Relaxed point defects in ZnPtO3 (R-3)

Each is one defect in a periodic cell, named by the atoms that it adds and removes. Nearby atoms may have rearranged, and its site needn't be the most stable one. Unless it was free, the lattice is the bulk crystal's, which may come from another functional.

One O vacancy (O47Pt16Zn16, charge +2), loosely relaxed in r2SCAN:
79
Lattice="-5.2276 -9.0544 0 -10.4551 0 0 -5.2276 -3.0181 -9.1682" pbc="T T T"
Pt -15.69 -9.083 -9.074
Pt -13.061 -4.556 -9.06
Pt -10.464 -9.068 -9.042
Pt -7.828 -4.54 -9.042
O -14.69 -10.551 -8.072
O -17.453 -9.224 -8.052
O -14.924 -7.492 -8.074
O -12.041 -5.997 -8.053
O -12.341 -2.942 -8.052
O -9.475 -10.512 -8.015
O -12.22 -9.26 -8.003
O -9.702 -7.462 -8.04
O -6.803 -5.985 -8.032
O -14.814 -4.735 -8.047
O -9.594 -4.708 -8.043
O -7.077 -2.913 -8.019
Zn -13.073 -7.547 -7.376
Zn -7.831 -7.546 -7.374
Zn -10.485 -3.065 -7.401
Zn -5.186 -3.089 -7.397
Zn -13.209 -10.55 -6.507
Zn -18.262 -10.526 -6.364
Zn -10.444 -6.069 -6.371
Zn -15.695 -5.99 -6.35
O -16.409 -10.646 -5.692
O -13.906 -8.906 -5.698
O -8.68 -8.885 -5.683
O -11.459 -7.651 -5.707
O -16.7 -7.572 -5.676
O -13.815 -6.133 -5.717
O -8.581 -6.102 -5.683
O -11.294 -4.389 -5.688
O -6.071 -4.257 -5.74
O -8.842 -3.063 -5.71
O -14.069 -3.018 -5.715
Pt -10.45 -9.091 -4.684
Pt -15.679 -9.031 -4.686
Pt -13.07 -4.511 -4.718
Pt -7.82 -4.482 -4.702
Pt -13.057 -7.543 -4.483
Pt -7.839 -7.513 -4.457
Pt -10.447 -3.016 -4.478
Pt -5.227 -2.887 -4.492
O -4.227 -4.445 -3.552
O -6.99 -3.055 -3.556
O -12.054 -9.001 -3.466
O -6.816 -8.971 -3.456
O -14.811 -7.68 -3.466
O -12.331 -5.929 -3.478
O -7.068 -5.897 -3.468
O -9.411 -4.456 -3.464
O -12.214 -3.169 -3.476
O -9.721 -1.404 -3.473
O -9.575 -7.674 -3.444
O -4.46 -1.379 -3.431
Zn -10.469 -6.01 -2.812
Zn -5.205 -6.014 -2.794
Zn -7.875 -1.474 -2.761
Zn -2.58 -1.5 -2.786
Zn -15.696 -9.058 -1.787
Zn -10.466 -9.067 -1.76
Zn -7.848 -4.56 -1.782
Zn -13.058 -4.542 -1.787
O -13.829 -9.173 -1.109
O -8.583 -9.172 -1.118
O -11.344 -7.411 -1.115
O -6.083 -7.395 -1.109
O -14.102 -6.095 -1.109
O -8.863 -6.134 -1.129
O -11.19 -4.646 -1.133
O -5.968 -4.638 -1.118
O -8.683 -2.889 -1.129
O -3.448 -2.872 -1.108
O -11.458 -1.58 -1.099
O -6.238 -1.593 -1.113
Pt -13.094 -7.566 -0.099
Pt -7.841 -7.574 -0.117
Pt -10.446 -3.048 -0.111
Pt -5.214 -3.036 -0.108

One O vacancy (O47Pt16Zn16, charge +1, atomic moments summing to 0.9 μB), loosely relaxed in r2SCAN:
79
Lattice="-5.2276 -9.0544 0 -10.4551 0 0 -5.2276 -3.0181 -9.1682" pbc="T T T"
Pt -15.693 -9.082 -9.069
Pt -13.059 -4.556 -9.062
Pt -10.463 -9.069 -9.043
Pt -7.828 -4.541 -9.042
O -14.691 -10.549 -8.066
O -14.924 -7.49 -8.066
O -12.04 -5.999 -8.051
O -12.335 -2.943 -8.054
O -9.476 -10.52 -8.017
O -12.223 -9.256 -8.001
O -17.456 -9.223 -8.048
O -9.7 -7.463 -8.038
O -6.806 -5.988 -8.033
O -14.813 -4.737 -8.047
O -9.594 -4.705 -8.041
O -7.075 -2.911 -8.02
Zn -13.071 -7.544 -7.373
Zn -7.831 -7.548 -7.371
Zn -10.484 -3.065 -7.393
Zn -5.187 -3.093 -7.4
Zn -13.194 -10.546 -6.498
Zn -18.262 -10.526 -6.369
Zn -10.445 -6.066 -6.366
Zn -15.696 -5.987 -6.346
O -16.412 -10.644 -5.696
O -13.906 -8.906 -5.695
O -8.683 -8.89 -5.683
O -11.461 -7.65 -5.711
O -16.696 -7.571 -5.681
O -13.813 -6.132 -5.715
O -8.58 -6.104 -5.683
O -11.289 -4.381 -5.697
O -6.072 -4.258 -5.745
O -8.836 -3.05 -5.706
O -14.065 -3.02 -5.724
Pt -10.458 -9.106 -4.692
Pt -15.678 -9.035 -4.684
Pt -13.072 -4.506 -4.72
Pt -7.82 -4.481 -4.702
Pt -13.057 -7.545 -4.478
Pt -7.841 -7.519 -4.461
Pt -10.444 -3.008 -4.475
Pt -5.224 -2.874 -4.503
O -4.232 -4.459 -3.55
O -12.057 -9.008 -3.468
O -6.816 -8.972 -3.456
O -14.817 -7.679 -3.462
O -12.33 -5.925 -3.48
O -7.076 -5.9 -3.467
O -9.412 -4.456 -3.465
O -12.213 -3.166 -3.479
O -6.983 -3.067 -3.538
O -9.719 -1.401 -3.463
O -9.584 -7.665 -3.445
O -4.453 -1.379 -3.431
Zn -10.466 -6.007 -2.813
Zn -5.212 -6.014 -2.795
Zn -7.87 -1.485 -2.761
Zn -2.576 -1.5 -2.782
Zn -15.695 -9.058 -1.785
Zn -10.464 -9.061 -1.772
Zn -7.846 -4.563 -1.787
Zn -13.065 -4.542 -1.795
O -13.829 -9.173 -1.11
O -8.583 -9.169 -1.117
O -11.342 -7.412 -1.117
O -6.084 -7.399 -1.108
O -14.103 -6.095 -1.109
O -8.865 -6.129 -1.127
O -11.199 -4.649 -1.132
O -5.971 -4.639 -1.121
O -8.681 -2.895 -1.125
O -3.446 -2.874 -1.11
O -11.46 -1.579 -1.103
O -6.232 -1.583 -1.113
Pt -13.093 -7.565 -0.099
Pt -7.843 -7.568 -0.114
Pt -10.446 -3.051 -0.112
Pt -5.216 -3.035 -0.107

One Pt vacancy (O48Pt15Zn16, charge -4), loosely relaxed in r2SCAN:
79
Lattice="-5.2276 -9.0544 0 -10.4551 0 0 -5.2276 -3.0181 -9.1682" pbc="T T T"
Pt -15.681 -9.054 -9.079
Pt -10.441 -9.077 -9.059
Pt -13.092 -4.526 -9.059
Pt -7.828 -4.504 -9.057
O -12.229 -9.136 -8.099
O -9.702 -7.463 -8.055
O -12.066 -5.973 -8.053
O -6.882 -6.02 -8.093
O -9.594 -4.671 -8.054
O -12.254 -2.949 -8.097
O -14.663 -10.486 -8.047
O -9.439 -10.546 -8.049
O -17.429 -9.223 -8.049
O -14.954 -7.455 -8.047
O -14.865 -4.662 -8.048
O -7.062 -2.899 -8.049
Zn -7.847 -7.568 -7.38
Zn -13.081 -7.523 -7.38
Zn -10.432 -3.016 -7.378
Zn -5.227 -3.017 -6.711
Zn -18.292 -10.603 -6.364
Zn -13.037 -10.538 -6.369
Zn -15.719 -6.014 -6.362
Zn -10.456 -6.036 -6.336
O -11.257 -10.537 -5.771
O -11.516 -7.599 -5.777
O -8.57 -6.172 -5.776
O -6.153 -4.474 -5.762
O -11.282 -4.335 -5.774
O -13.954 -3.09 -5.767
O -16.399 -10.631 -5.728
O -13.96 -8.886 -5.727
O -8.702 -8.937 -5.708
O -16.689 -7.641 -5.729
O -13.843 -6.105 -5.708
O -8.82 -3.064 -5.708
Pt -15.684 -9.053 -4.681
Pt -10.476 -9.073 -4.704
Pt -13.076 -4.501 -4.698
Pt -7.816 -4.535 -4.7
Pt -7.846 -7.568 -4.507
Pt -13.087 -7.528 -4.506
Pt -10.433 -3.009 -4.505
O -12.097 -8.98 -3.508
O -6.847 -9.028 -3.465
O -14.85 -7.665 -3.467
O -9.597 -7.647 -3.508
O -12.273 -5.973 -3.509
O -7.086 -5.984 -3.507
O -9.491 -4.49 -3.509
O -12.185 -3.141 -3.508
O -9.67 -1.412 -3.466
O -4.012 -4.488 -3.319
O -7.111 -3.335 -3.317
O -4.564 -1.232 -3.322
Zn -5.218 -5.886 -2.944
Zn -7.715 -1.59 -2.944
Zn -2.748 -1.572 -2.942
Zn -10.45 -6.036 -2.797
Zn -15.684 -9.054 -1.755
Zn -10.412 -9.093 -1.827
Zn -13.126 -4.547 -1.825
Zn -7.829 -4.466 -1.823
O -13.818 -9.146 -1.123
O -8.573 -9.112 -1.074
O -11.276 -7.425 -1.13
O -6.082 -7.392 -1.124
O -14.058 -6.13 -1.074
O -8.841 -6.049 -1.132
O -11.248 -4.63 -1.129
O -5.956 -4.634 -1.11
O -8.736 -2.867 -1.072
O -3.462 -2.844 -1.107
O -11.466 -1.567 -1.121
O -6.261 -1.575 -1.111
Pt -13.063 -7.57 -0.095
Pt -7.825 -7.526 -0.097
Pt -10.481 -3.011 -0.093
Pt -5.228 -3.017 -0.111

One Pt vacancy (O48Pt15Zn16, charge -3, atomic moments summing to 0.9 μB), loosely relaxed in r2SCAN:
79
Lattice="-5.2276 -9.0544 0 -10.4551 0 0 -5.2276 -3.0181 -9.1682" pbc="T T T"
Pt -15.682 -9.054 -9.074
Pt -10.438 -9.074 -9.054
Pt -13.094 -4.53 -9.057
Pt -7.832 -4.501 -9.054
O -12.223 -9.148 -8.086
O -12.066 -5.978 -8.051
O -6.876 -6.007 -8.08
O -9.599 -4.669 -8.051
O -12.267 -2.949 -8.088
O -14.661 -10.486 -8.043
O -9.436 -10.548 -8.046
O -17.432 -9.226 -8.043
O -14.957 -7.453 -8.042
O -9.698 -7.46 -8.049
O -14.869 -4.661 -8.046
O -7.058 -2.895 -8.046
Zn -7.842 -7.566 -7.381
Zn -13.084 -7.527 -7.384
Zn -10.436 -3.012 -7.379
Zn -5.224 -3.017 -6.808
Zn -18.293 -10.6 -6.372
Zn -13.039 -10.54 -6.377
Zn -15.713 -6.015 -6.37
Zn -10.458 -6.035 -6.343
O -11.229 -10.53 -5.795
O -11.497 -7.609 -5.759
O -8.574 -6.152 -5.757
O -6.177 -4.456 -5.788
O -11.294 -4.343 -5.762
O -13.959 -3.117 -5.79
O -16.407 -10.636 -5.721
O -13.952 -8.89 -5.721
O -8.7 -8.94 -5.701
O -16.69 -7.631 -5.722
O -13.845 -6.106 -5.703
O -8.817 -3.06 -5.702
Pt -15.684 -9.052 -4.682
Pt -10.475 -9.089 -4.701
Pt -13.086 -4.496 -4.7
Pt -7.804 -4.526 -4.7
Pt -7.846 -7.562 -4.503
Pt -13.079 -7.532 -4.505
Pt -10.437 -3.012 -4.505
O -12.096 -8.992 -3.508
O -6.845 -9.019 -3.468
O -14.842 -7.671 -3.47
O -9.612 -7.655 -3.519
O -12.271 -5.96 -3.525
O -7.079 -5.978 -3.507
O -9.477 -4.498 -3.522
O -12.193 -3.139 -3.507
O -9.68 -1.415 -3.468
O -4.019 -4.496 -3.329
O -7.112 -3.324 -3.33
O -4.553 -1.236 -3.332
Zn -5.212 -5.909 -2.927
Zn -7.741 -1.585 -2.926
Zn -2.729 -1.555 -2.924
Zn -10.449 -6.035 -2.791
Zn -15.684 -9.054 -1.751
Zn -10.422 -9.095 -1.817
Zn -13.126 -4.538 -1.813
Zn -7.822 -4.473 -1.812
O -13.818 -9.149 -1.12
O -8.576 -9.112 -1.078
O -11.28 -7.421 -1.128
O -6.08 -7.39 -1.12
O -14.058 -6.128 -1.076
O -8.844 -6.054 -1.13
O -11.245 -4.63 -1.127
O -5.951 -4.636 -1.108
O -8.736 -2.87 -1.076
O -3.464 -2.838 -1.106
O -11.469 -1.566 -1.117
O -6.265 -1.58 -1.11
Pt -13.062 -7.57 -0.096
Pt -7.827 -7.525 -0.097
Pt -10.482 -3.012 -0.094
Pt -5.228 -3.018 -0.106

One interstitial O atom (O49Pt16Zn16, charge -2), loosely relaxed in r2SCAN:
81
Lattice="-5.2276 -9.0544 0 -10.4551 0 0 -5.2276 -3.0181 -9.1682" pbc="T T T"
Pt -15.649 -9.072 -9.095
Pt -10.443 -9.086 -9.114
Pt -10.422 -6.028 -9.092
Pt -7.805 -4.54 -9.001
Pt -13.065 -4.484 -8.879
O -14.649 -10.523 -8.069
O -9.44 -10.523 -8.108
O -17.4 -9.176 -8.11
O -12.2 -9.223 -8.09
O -9.69 -7.58 -8.078
O -14.905 -7.488 -8.071
O -6.795 -5.986 -8.002
O -14.912 -4.7 -8.003
O -7.064 -2.906 -8.024
O -12.045 -5.961 -7.882
O -9.474 -4.76 -7.87
O -12.37 -2.808 -7.916
Zn -10.45 -3.077 -7.616
Zn -13.058 -7.575 -7.369
Zn -7.845 -7.577 -7.431
Zn -5.21 -2.98 -7.317
Zn -18.3 -10.654 -6.3
Zn -13.057 -10.636 -6.341
Zn -15.772 -5.884 -6.294
Zn -10.429 -5.953 -6.112
O -8.5 -6.293 -5.902
O -14.166 -3.207 -5.854
O -8.631 -8.907 -5.844
O -11.448 -4.293 -5.846
O -8.909 -3.137 -5.779
O -16.425 -10.566 -5.689
O -11.158 -10.643 -5.699
O -13.865 -8.923 -5.72
O -16.597 -7.591 -5.721
O -11.48 -7.57 -5.726
O -13.902 -6.115 -5.69
O -6.131 -4.292 -5.428
Pt -10.375 -9.001 -4.794
Pt -15.627 -9.039 -4.681
Pt -7.981 -4.643 -4.733
Pt -13.122 -4.529 -4.712
Pt -7.776 -7.591 -4.558
Pt -10.519 -3.049 -4.586
Pt -13.061 -7.524 -4.489
Pt -5.106 -2.869 -4.344
O -9.809 -4.847 -3.97
O -4.01 -1.298 -3.841
O -9.531 -7.688 -3.559
O -12.008 -8.945 -3.547
O -7.135 -6.011 -3.508
O -12.36 -5.925 -3.459
O -12.238 -3.162 -3.506
O -9.699 -1.447 -3.492
O -6.734 -8.948 -3.443
O -14.789 -7.675 -3.438
O -4.167 -4.414 -3.369
O -7.8 -3.477 -3.268
Zn -5.267 -5.996 -2.866
Zn -7.784 -1.585 -2.924
Zn -10.498 -6.174 -2.72
O -5.924 -2.153 -2.661
Zn -2.435 -1.465 -2.698
Zn -10.472 -9.381 -1.99
Zn -15.599 -9.055 -1.782
Zn -13.075 -4.521 -1.79
Zn -7.81 -4.505 -1.666
O -6.085 -7.42 -1.174
O -14.066 -6.118 -1.168
O -8.82 -6.113 -1.163
O -13.773 -9.179 -1.057
O -8.592 -9.204 -1.115
O -11.256 -7.446 -1.146
O -11.176 -4.627 -1.143
O -11.446 -1.556 -1.096
O -5.96 -4.573 -1.049
O -3.448 -2.899 -0.991
O -8.629 -2.841 -0.937
O -6.031 -1.258 -0.453
Pt -7.827 -7.57 -0.135
Pt -13.042 -7.537 -0.117
Pt -10.434 -3.034 -0.075

One interstitial O atom (O49Pt16Zn16, charge -1, atomic moments summing to 0.9 μB), loosely relaxed in r2SCAN:
81
Lattice="-5.2276 -9.0544 0 -10.4551 0 0 -5.2276 -3.0181 -9.1682" pbc="T T T"
Pt -10.423 -9.071 -9.067
Pt -15.644 -9.04 -9.068
Pt -7.795 -4.52 -9.026
Pt -13.029 -4.489 -8.943
O -9.405 -10.521 -8.077
O -17.412 -9.175 -8.09
O -9.679 -7.523 -8.053
O -14.637 -10.488 -8.049
O -12.18 -9.204 -8.041
O -14.901 -7.458 -8.047
O -6.787 -5.973 -8.03
O -14.846 -4.692 -8.007
O -9.509 -4.72 -7.954
O -7.043 -2.904 -8.025
O -12.298 -2.835 -7.991
O -12.015 -5.963 -7.947
Zn -10.406 -3.034 -7.508
Zn -13.042 -7.551 -7.353
Zn -7.825 -7.55 -7.414
Zn -5.186 -3.001 -7.322
Zn -18.278 -10.622 -6.378
Zn -13.045 -10.618 -6.332
Zn -15.728 -5.957 -6.331
Zn -10.429 -5.983 -6.208
O -8.485 -6.28 -5.89
O -11.43 -4.308 -5.87
O -14.114 -3.158 -5.834
O -8.907 -3.136 -5.811
O -11.172 -10.657 -5.659
O -16.424 -10.569 -5.705
O -8.655 -8.95 -5.735
O -13.873 -8.93 -5.687
O -16.634 -7.597 -5.706
O -11.458 -7.59 -5.691
O -13.855 -6.16 -5.7
O -6.095 -4.325 -5.515
Pt -7.964 -4.63 -4.757
Pt -15.647 -9.042 -4.677
Pt -10.407 -9.032 -4.709
Pt -13.098 -4.546 -4.735
Pt -10.518 -3.053 -4.606
Pt -7.796 -7.585 -4.52
Pt -13.052 -7.543 -4.46
Pt -5.113 -2.951 -4.396
O -9.793 -4.848 -4.009
O -12.008 -8.964 -3.452
O -9.55 -7.7 -3.486
O -7.129 -5.976 -3.504
O -12.352 -5.927 -3.457
O -12.236 -3.168 -3.54
O -9.724 -1.45 -3.503
O -4.259 -1.326 -3.543
O -6.762 -8.96 -3.43
O -14.799 -7.69 -3.431
O -4.156 -4.463 -3.411
O -7.978 -3.444 -3.276
Zn -5.258 -6.016 -2.824
O -6.179 -2.636 -2.834
Zn -7.842 -1.493 -2.828
Zn -2.469 -1.494 -2.752
Zn -10.493 -6.108 -2.724
Zn -10.402 -9.09 -1.853
Zn -15.629 -9.038 -1.779
Zn -13.068 -4.522 -1.799
Zn -7.782 -4.511 -1.661
O -13.772 -9.171 -1.089
O -8.551 -9.148 -1.096
O -11.256 -7.384 -1.139
O -6.063 -7.395 -1.135
O -14.065 -6.103 -1.141
O -8.813 -6.085 -1.125
O -11.168 -4.608 -1.138
O -5.934 -4.61 -1.06
O -3.43 -2.87 -1.053
O -11.434 -1.554 -1.11
O -8.621 -2.842 -0.965
O -6.079 -1.37 -0.753
Pt -13.033 -7.531 -0.123
Pt -7.806 -7.538 -0.099
Pt -10.417 -3.012 -0.081
Pt -5.181 -3.009 -0.001

One interstitial Zn atom (O48Pt16Zn17, charge +2), loosely relaxed in r2SCAN:
81
Lattice="-5.2276 -9.0544 0 -10.4551 0 0 -5.2276 -3.0181 -9.1682" pbc="T T T"
Pt -10.469 -9.043 -9.06
Pt -13.05 -4.519 -9.059
Pt -7.844 -4.548 -9.061
Pt -15.68 -9.054 -9.043
Pt -10.457 -6.037 -8.994
O -14.658 -10.519 -8.053
O -9.454 -10.494 -8.106
O -17.462 -9.211 -8.058
O -12.24 -9.208 -8.073
O -14.927 -7.434 -8.054
O -6.818 -6 -8.075
O -14.815 -4.676 -8.105
O -12.306 -2.904 -8.077
O -7.096 -2.943 -8.106
O -9.742 -7.527 -7.901
O -12.106 -5.913 -7.901
O -9.521 -4.671 -7.904
Zn -5.226 -3.018 -7.574
Zn -7.827 -7.554 -7.354
Zn -10.455 -3.002 -7.354
Zn -13.081 -7.557 -7.347
Zn -18.286 -10.555 -6.407
Zn -13.086 -10.556 -6.402
Zn -15.684 -6.054 -6.403
Zn -10.46 -6.038 -6.181
O -11.171 -10.584 -5.854
O -6.164 -4.385 -5.851
O -14.035 -3.144 -5.854
O -16.441 -10.675 -5.702
O -13.905 -8.899 -5.697
O -8.672 -8.904 -5.682
O -16.71 -7.591 -5.702
O -13.833 -6.153 -5.677
O -8.59 -6.113 -5.651
O -8.867 -3.055 -5.68
O -11.458 -7.617 -5.648
O -11.326 -4.38 -5.65
Pt -5.228 -3.02 -4.76
Pt -15.686 -9.056 -4.713
Pt -10.443 -9.068 -4.695
Pt -13.09 -4.536 -4.696
Pt -7.842 -4.509 -4.694
Pt -7.836 -7.535 -4.452
Pt -10.468 -3.018 -4.451
Pt -13.065 -7.557 -4.446
O -4.353 -4.482 -3.568
O -6.931 -3.05 -3.569
O -4.403 -1.529 -3.571
O -6.802 -8.965 -3.467
O -14.821 -7.742 -3.464
O -9.752 -1.406 -3.466
O -12.025 -9.014 -3.438
O -9.606 -7.729 -3.435
O -12.347 -5.925 -3.432
O -7.098 -5.908 -3.441
O -9.416 -4.454 -3.432
O -12.247 -3.193 -3.442
Zn -5.243 -6.143 -2.823
Zn -10.454 -6.036 -2.811
Zn -2.516 -1.468 -2.827
Zn -7.928 -1.448 -2.826
Zn -5.226 -3.019 -2.293
Zn -15.685 -9.056 -1.777
Zn -10.444 -8.951 -1.765
Zn -12.984 -4.591 -1.761
Zn -7.941 -4.567 -1.76
O -13.793 -9.167 -1.155
O -6.078 -7.363 -1.153
O -11.497 -1.583 -1.155
O -8.588 -9.184 -1.147
O -11.318 -7.351 -1.122
O -14.114 -6.079 -1.147
O -8.883 -6.127 -1.121
O -11.16 -4.632 -1.122
O -8.665 -2.844 -1.145
O -6.055 -4.51 -1.015
O -3.527 -2.989 -1.018
O -6.106 -1.557 -1.018
Pt -7.849 -7.556 -0.135
Pt -13.075 -7.536 -0.139
Pt -10.445 -3.021 -0.137

One interstitial Zn atom (O48Pt16Zn17, charge +1, atomic moments summing to 0.9 μB), loosely relaxed in r2SCAN:
81
Lattice="-5.2276 -9.0544 0 -10.4551 0 0 -5.2276 -3.0181 -9.1682" pbc="T T T"
Pt -10.474 -9.045 -9.056
Pt -13.052 -4.514 -9.053
Pt -7.84 -4.55 -9.058
Pt -15.682 -9.055 -9.044
Pt -10.458 -6.04 -8.994
O -14.659 -10.518 -8.053
O -9.441 -10.504 -8.098
O -17.459 -9.211 -8.055
O -12.247 -9.196 -8.077
O -6.828 -6.012 -8.078
O -14.832 -4.686 -8.095
O -12.289 -2.903 -8.08
O -7.089 -2.928 -8.104
O -14.931 -7.441 -8.047
O -9.747 -7.53 -7.89
O -12.106 -5.907 -7.895
O -9.518 -4.68 -7.896
Zn -5.224 -3.02 -7.567
Zn -10.444 -3.01 -7.35
Zn -7.835 -7.559 -7.348
Zn -13.083 -7.545 -7.344
Zn -18.284 -10.567 -6.41
Zn -13.077 -10.551 -6.408
Zn -15.695 -6.045 -6.406
Zn -10.462 -6.036 -6.189
O -11.165 -10.581 -5.865
O -6.167 -4.376 -5.86
O -14.035 -3.149 -5.86
O -16.436 -10.669 -5.708
O -13.908 -8.899 -5.7
O -8.665 -8.915 -5.679
O -16.708 -7.592 -5.702
O -11.471 -7.606 -5.656
O -13.85 -6.153 -5.674
O -8.597 -6.128 -5.652
O -11.308 -4.371 -5.66
O -8.858 -3.044 -5.677
Pt -5.228 -3.017 -4.76
Pt -15.685 -9.055 -4.711
Pt -10.438 -9.066 -4.699
Pt -13.089 -4.542 -4.701
Pt -7.846 -4.507 -4.698
Pt -7.836 -7.541 -4.451
Pt -10.463 -3.013 -4.452
Pt -13.07 -7.555 -4.448
O -4.365 -4.48 -3.558
O -6.927 -3.041 -3.559
O -4.392 -1.534 -3.567
O -6.798 -8.974 -3.463
O -14.828 -7.738 -3.46
O -9.741 -1.399 -3.465
O -12.021 -9.009 -3.442
O -9.6 -7.724 -3.43
O -12.345 -5.935 -3.427
O -7.105 -5.91 -3.444
O -9.428 -4.448 -3.423
O -12.241 -3.197 -3.447
Zn -5.252 -6.137 -2.819
Zn -10.454 -6.035 -2.811
Zn -2.514 -1.48 -2.821
Zn -7.918 -1.443 -2.818
Zn -5.227 -3.019 -2.293
Zn -15.685 -9.057 -1.776
Zn -10.435 -8.956 -1.769
Zn -12.994 -4.596 -1.769
Zn -7.944 -4.557 -1.767
O -13.795 -9.157 -1.159
O -6.085 -7.368 -1.158
O -11.485 -1.589 -1.164
O -8.58 -9.182 -1.143
O -11.312 -7.354 -1.126
O -14.118 -6.084 -1.144
O -8.887 -6.118 -1.125
O -11.171 -4.638 -1.122
O -8.672 -2.84 -1.14
O -6.066 -4.505 -1.02
O -3.531 -2.998 -1.027
O -6.093 -1.559 -1.028
Pt -7.849 -7.551 -0.137
Pt -13.07 -7.538 -0.138
Pt -10.45 -3.025 -0.135

One interstitial Pt atom (O48Pt17Zn16, charge +4), loosely relaxed in r2SCAN:
81
Lattice="-5.2276 -9.0544 0 -10.4551 0 0 -5.2276 -3.0181 -9.1682" pbc="T T T"
Pt -10.458 -9.027 -9.075
Pt -13.041 -4.539 -9.075
Pt -7.863 -4.547 -9.077
Pt -15.68 -9.054 -9.026
Pt -10.456 -6.037 -8.811
O -14.643 -10.52 -8.052
O -9.474 -10.484 -8.142
O -17.471 -9.224 -8.054
O -12.24 -9.186 -8.106
O -14.934 -7.419 -8.053
O -6.836 -6.01 -8.107
O -14.795 -4.663 -8.143
O -7.098 -2.964 -8.144
O -12.289 -2.916 -8.108
O -9.747 -7.579 -7.826
O -12.147 -5.88 -7.825
O -9.472 -4.65 -7.829
Zn -5.229 -3.019 -7.689
Zn -13.099 -7.563 -7.331
Zn -7.811 -7.566 -7.334
Zn -10.452 -2.982 -7.334
Zn -18.269 -10.549 -6.422
Zn -13.101 -10.543 -6.421
Zn -15.688 -6.075 -6.422
Zn -10.458 -6.037 -6.067
O -11.166 -10.532 -5.929
O -6.212 -4.407 -5.926
O -13.993 -3.177 -5.929
O -16.434 -10.691 -5.704
O -13.896 -8.886 -5.701
O -16.726 -7.59 -5.703
O -8.848 -3.046 -5.65
O -8.673 -8.925 -5.649
O -11.439 -7.628 -5.611
O -13.851 -6.141 -5.647
O -8.588 -6.091 -5.611
O -11.345 -4.392 -5.611
Pt -5.229 -3.02 -4.943
Pt -15.686 -9.056 -4.73
Pt -10.453 -9.085 -4.68
Pt -13.099 -4.519 -4.679
Pt -7.822 -4.509 -4.679
Pt -13.064 -7.552 -4.436
Pt -7.84 -7.539 -4.438
Pt -10.463 -3.021 -4.439
O -4.468 -4.456 -3.603
O -6.849 -2.96 -3.599
O -4.368 -1.646 -3.599
O -6.792 -8.953 -3.48
O -14.815 -7.758 -3.478
O -9.766 -1.405 -3.481
O -12.022 -9.01 -3.416
O -9.61 -7.748 -3.415
O -12.361 -5.914 -3.412
O -7.101 -5.908 -3.419
O -9.399 -4.45 -3.413
O -12.244 -3.197 -3.421
Zn -5.267 -6.209 -2.83
Zn -10.455 -6.037 -2.818
Zn -2.445 -1.459 -2.833
Zn -7.973 -1.39 -2.831
Pt -5.229 -3.02 -2.294
Zn -15.683 -9.054 -1.771
Zn -10.42 -8.884 -1.756
Zn -12.94 -4.649 -1.755
Zn -8.012 -4.579 -1.754
O -13.778 -9.179 -1.172
O -8.585 -9.185 -1.168
O -6.075 -7.344 -1.172
O -14.118 -6.083 -1.17
O -8.667 -2.84 -1.168
O -11.513 -1.587 -1.174
O -11.326 -7.335 -1.108
O -8.894 -6.139 -1.109
O -11.146 -4.632 -1.106
O -6.089 -4.393 -0.987
O -3.608 -3.078 -0.988
O -5.989 -1.583 -0.984
Pt -7.847 -7.553 -0.149
Pt -13.077 -7.539 -0.15
Pt -10.447 -3.015 -0.148

One interstitial Pt atom (O48Pt17Zn16, charge +2), loosely relaxed in r2SCAN:
81
Lattice="-5.2276 -9.0544 0 -10.4551 0 0 -5.2276 -3.0181 -9.1682" pbc="T T T"
Pt -15.724 -9.118 -9.054
Pt -13.083 -4.595 -9.085
Pt -7.924 -4.638 -9.114
Pt -10.552 -9.175 -8.928
Pt -10.566 -6.165 -8.833
O -7.16 -3.06 -8.168
O -12.285 -2.982 -8.154
O -14.727 -10.583 -8.07
O -9.428 -10.627 -8.086
O -17.506 -9.277 -8.072
O -14.965 -7.492 -8.061
O -6.887 -6.052 -8.101
O -14.849 -4.732 -8.134
O -12.34 -9.376 -7.985
O -9.543 -4.732 -7.887
O -9.826 -7.648 -7.769
O -12.222 -5.897 -7.807
Zn -5.3 -3.094 -7.649
Zn -13.108 -7.61 -7.378
Zn -7.858 -7.597 -7.39
Zn -10.478 -3.059 -7.36
Zn -18.258 -10.5 -6.379
Zn -13.054 -10.513 -6.364
Zn -15.661 -5.998 -6.396
Zn -10.385 -5.962 -6.105
O -11.087 -10.463 -5.985
O -6.14 -4.323 -5.869
O -13.918 -3.157 -5.947
O -8.573 -8.735 -5.769
O -16.403 -10.618 -5.694
O -13.862 -8.832 -5.683
O -16.642 -7.527 -5.686
O -11.485 -7.484 -5.669
O -8.798 -3.004 -5.654
O -13.855 -6.073 -5.601
O -8.525 -5.997 -5.588
O -11.29 -4.324 -5.622
Pt -5.118 -2.891 -4.922
Pt -10.361 -8.937 -4.827
Pt -15.644 -8.991 -4.701
Pt -13.056 -4.46 -4.67
Pt -7.761 -4.419 -4.644
Pt -13.041 -7.48 -4.431
Pt -7.766 -7.441 -4.444
Pt -10.423 -2.955 -4.441
O -4.13 -1.373 -4.01
O -4.393 -4.392 -3.611
O -6.789 -2.862 -3.644
O -11.917 -8.969 -3.506
O -6.755 -8.897 -3.466
O -9.565 -7.641 -3.493
O -9.715 -1.354 -3.459
O -14.786 -7.696 -3.431
O -12.355 -5.858 -3.375
O -7.044 -5.83 -3.362
O -9.368 -4.389 -3.409
O -12.193 -3.12 -3.442
Zn -2.512 -1.405 -2.886
Zn -7.888 -1.333 -2.875
Zn -10.43 -5.979 -2.822
Zn -5.215 -6.132 -2.717
Pt -5.229 -3.022 -2.292
Zn -10.471 -8.961 -1.869
Zn -15.71 -9.112 -1.765
Zn -13.025 -4.708 -1.711
Zn -7.945 -4.632 -1.701
O -8.642 -9.262 -1.226
O -13.785 -9.235 -1.212
O -11.354 -7.396 -1.156
O -11.544 -1.649 -1.179
O -6.121 -7.451 -1.094
O -8.93 -6.195 -1.121
O -14.224 -6.124 -1.081
O -11.197 -4.683 -1.128
O -8.718 -2.917 -1.146
O -6.064 -1.648 -0.977
O -3.669 -3.178 -0.942
O -6.332 -4.664 -0.569
Pt -13.099 -7.613 -0.157
Pt -7.919 -7.652 -0.143
Pt -10.489 -3.083 -0.146
